Relaxed structures: I-43d Cu15Si4(100) on Fm-3m TaN(100)

1 cell of Cu15Si4(100) on 10 of TaN(100), with [001] along [01-2]; the film is strained by +2.3% and +2.3% in the plane and −2.6% along its normal. The learned potential PET-MAD placed the film on the substrate, for up to three pairs of terminations. DFT then relaxed up to 6 Å on each side of the interface, with the rest of the substrate held and the rest of the film rigid, and the same atoms of each slab alone.

The strained slab of I-43d Cu15Si4(100) alone (75 Cu and 20 Si atoms), relaxed in r2SCAN+rVV10:
95
Lattice="3.1032 9.3095 0 -9.3095 3.1032 0 0 0 24" pbc="T T F"
Si 1.444 6.531 6.588
Si -1.855 8.631 6.587
Cu -4.22 7.951 6.681
Cu -5.496 10.306 6.684
Cu -0.939 6.498 6.944
Cu 0.528 8.664 6.946
Cu -0.23 0.758 7.321
Cu -1.757 2.926 7.297
Cu -3.284 5.091 7.321
Cu -4.033 1.441 7.447
Cu 0.518 4.41 7.447
Cu -5.29 3.72 7.599
Cu -7.534 5.234 7.6
Cu -6.385 8.367 7.819
Cu -3.337 9.884 7.833
Si -7.478 2.755 7.888
Si -5.344 6.195 7.887
Cu -2.806 7.229 8.478
Cu 2.398 7.93 8.478
Si -2.043 0.937 8.762
Si -1.471 4.915 8.762
Cu 0.543 6.435 8.913
Cu -0.954 8.727 8.913
Cu -0.207 2.763 9.118
Cu -3.306 3.088 9.119
Cu -5.624 2.069 9.524
Cu -7.198 6.886 9.524
Cu -6.411 4.477 9.619
Cu -8.881 3.53 9.776
Cu -3.943 5.424 9.776
Cu -4.922 7.764 9.819
Cu -4.797 10.503 9.825
Si -2.854 8.935 10.306
Si -6.866 9.329 10.305
Cu -1.358 6.709 10.427
Cu 0.948 8.451 10.426
Cu 0.184 4.771 10.74
Cu -0.595 10.39 10.741
Cu -1.313 1.648 11.051
Si -4.605 3.46 11.148
Cu -2.201 4.204 11.052
Si -8.218 5.495 11.148
Cu -7.207 3.326 11.593
Cu -5.618 5.628 11.594
Cu -3.387 6.966 11.781
Cu -6.335 11.298 11.781
Cu -4.86 9.132 11.899
Cu -7.026 7.658 12.017
Cu -2.695 10.607 12.017
Cu 0.964 6.781 12.236
Cu -1.375 8.379 12.236
Si -1.245 5.825 12.647
Si 0.835 9.338 12.648
Cu -3.047 2.492 12.73
Cu -0.463 3.359 12.73
Cu 0.125 0.976 13.056
Cu -3.641 4.875 13.057
Cu -5.57 3.342 13.398
Cu -7.256 5.612 13.399
Si -5.114 7.111 13.383
Si -4.607 11.153 13.383
Cu -6.353 9.144 13.878
Cu -3.369 9.116 13.877
Cu 0.646 5.118 14.056
Cu -1.058 10.044 14.055
Cu -2.662 6.783 14.34
Cu -0.206 7.579 14.252
Cu 2.251 8.375 14.339
Cu -1.85 1.413 14.623
Cu -1.664 4.435 14.622
Cu -7.597 3.647 14.924
Cu -5.231 5.304 14.926
Si 0.26 2.645 15.01
Si -3.776 3.208 15.006
Cu -6.874 7.121 15.382
Cu -2.849 11.141 15.38
Cu -4.534 7.85 15.527
Cu -5.187 10.407 15.525
Si 1.517 6.464 15.922
Si -1.928 8.698 15.922
Cu -1.038 6.458 16.276
Cu 0.625 8.705 16.273
Cu -0.308 0.801 16.47
Cu -3.801 1.429 16.509
Cu -1.759 2.925 16.52
Cu 0.284 4.426 16.51
Cu -3.207 5.053 16.468
Cu -5.381 3.736 16.857
Cu -7.433 5.212 16.851
Si -7.556 2.777 17.211
Si -5.268 6.177 17.215
Cu -6.037 8.523 17.258
Cu -3.68 9.739 17.255
Cu -3.167 7.302 17.388
Cu -6.551 10.961 17.385
